Relaxed point defects in SbHg2Ag2Zr15 (R-3c)

Each is one defect in a periodic cell, named by the atoms that it adds and removes. Nearby atoms may have rearranged, and its site needn't be the most stable one. Unless it was free, the lattice is the bulk crystal's, which may come from another functional.

One Hg vacancy (Ag12Hg11Sb6Zr90, net moment 0.1 μB), relaxed in r2SCAN+rVV10:
119
Lattice="11.7694 6.7951 0 0 -13.5901 0 -3.9231 -29.4452 -16.025" pbc="T T T"
Sb 3.923 -29.446 -16.022
Zr -2.938 -40.199 -15.221
Zr -2.961 -36.802 -15.231
Zr 0.994 -33.396 -15.229
Zr -1.96 -31.716 -15.224
Zr 5.886 -31.731 -15.224
Zr 0.959 -30.002 -15.221
Zr 4.923 -26.601 -15.22
Zr 1.965 -24.932 -15.232
Zr 4.897 -23.215 -15.223
Ag 3.924 -33.977 -14.423
Ag -0.002 -27.179 -14.423
Ag 7.848 -27.178 -14.423
Zr -1.002 -34.54 -13.624
Zr 2.963 -31.162 -13.624
Zr -1.959 -29.425 -13.621
Zr 5.892 -29.42 -13.622
Zr 2.918 -27.752 -13.625
Zr -0.969 -24.367 -13.625
Zr 6.886 -24.358 -13.623
Zr 1.975 -22.632 -13.623
Zr 6.847 -20.961 -13.623
Hg 0.011 -31.717 -12.815
Hg 3.914 -24.92 -12.815
Hg 7.847 -18.108 -12.816
Zr -2.94 -32.294 -12.015
Zr 0.969 -28.875 -12.014
Zr 8.821 -28.862 -12.023
Zr -1.949 -27.168 -12.014
Zr 5.894 -27.17 -12.012
Zr 0.969 -25.495 -12.025
Zr 4.888 -22.078 -12.015
Zr 1.98 -20.387 -12.022
Zr 4.905 -18.699 -12.015
Hg 3.922 -29.446 -11.223
Hg 0 -22.651 -11.23
Zr -0.956 -29.996 -10.41
Zr 2.924 -26.607 -10.415
Zr -1.957 -24.934 -10.415
Zr 5.885 -24.947 -10.411
Zr 2.955 -23.203 -10.416
Zr -0.999 -19.817 -10.416
Zr 6.841 -19.805 -10.412
Zr 1.962 -18.142 -10.414
Zr 6.882 -16.411 -10.415
Ag 0.005 -27.175 -9.613
Ag 3.916 -20.382 -9.612
Ag 7.848 -13.598 -9.612
Zr 0.966 -24.355 -8.813
Zr -1.958 -22.636 -8.811
Zr 5.882 -22.63 -8.8
Zr 0.99 -20.961 -8.811
Zr 8.846 -20.956 -8.794
Zr 4.889 -17.563 -8.813
Zr 1.961 -15.837 -8.811
Zr 4.917 -14.164 -8.81
Zr 8.812 -10.772 -8.802
Sb 3.927 -24.912 -8.015
Sb -0.003 -18.119 -8.014
Sb 7.846 -18.123 -8.015
Zr -0.968 -25.477 -7.219
Zr 2.933 -22.074 -7.223
Zr 5.879 -20.405 -7.222
Zr 2.955 -18.679 -7.214
Zr -0.993 -15.276 -7.223
Zr 6.854 -15.281 -7.218
Zr 1.96 -13.605 -7.218
Zr 9.803 -13.606 -7.222
Zr 6.886 -11.885 -7.219
Ag 0 -22.65 -6.413
Ag 3.923 -15.854 -6.411
Ag 7.847 -9.061 -6.406
Zr 0.964 -19.833 -5.613
Zr 5.878 -18.102 -5.614
Zr 0.999 -16.424 -5.612
Zr 8.846 -16.428 -5.612
Zr 4.893 -13.037 -5.614
Zr 1.958 -11.302 -5.616
Zr 9.801 -11.303 -5.618
Zr 4.929 -9.629 -5.616
Zr 8.811 -6.248 -5.618
Hg 0 -13.589 -4.799
Hg 7.847 -13.59 -4.799
Hg 3.923 -6.795 -4.8
Zr 2.949 -17.545 -4.006
Zr 5.874 -15.857 -4.008
Zr 2.949 -14.162 -4.006
Zr -0.975 -10.75 -4.007
Zr 6.871 -10.751 -4.003
Zr 1.952 -9.058 -4.009
Zr 9.797 -9.063 -4.006
Zr -0.977 -7.37 -4.006
Zr 6.869 -7.371 -4.006
Hg -0.001 -18.12 -3.212
Hg 3.923 -11.324 -3.213
Hg 7.845 -4.531 -3.213
Zr 1.004 -15.283 -2.402
Zr 5.877 -13.614 -2.4
Zr 0.966 -11.873 -2.401
Zr 8.811 -11.877 -2.4
Zr 4.924 -8.489 -2.4
Zr 1.954 -6.816 -2.401
Zr 9.8 -6.815 -2.405
Zr 4.886 -5.081 -2.399
Zr 8.85 -1.695 -2.401
Ag -0.002 -9.062 -1.602
Ag 7.849 -9.061 -1.6
Ag 3.922 -2.263 -1.6
Zr 2.955 -13.028 -0.79
Zr 5.883 -11.311 -0.797
Zr 2.926 -9.64 -0.795
Zr 6.885 -6.235 -0.793
Zr 1.957 -4.513 -0.793
Zr 9.806 -4.519 -0.788
Zr 6.853 -2.841 -0.799
Zr 10.805 0.56 -0.796
Zr 10.779 3.956 -0.792
Sb 0.001 -13.59 -0.012
Sb 3.923 -6.795 0.001
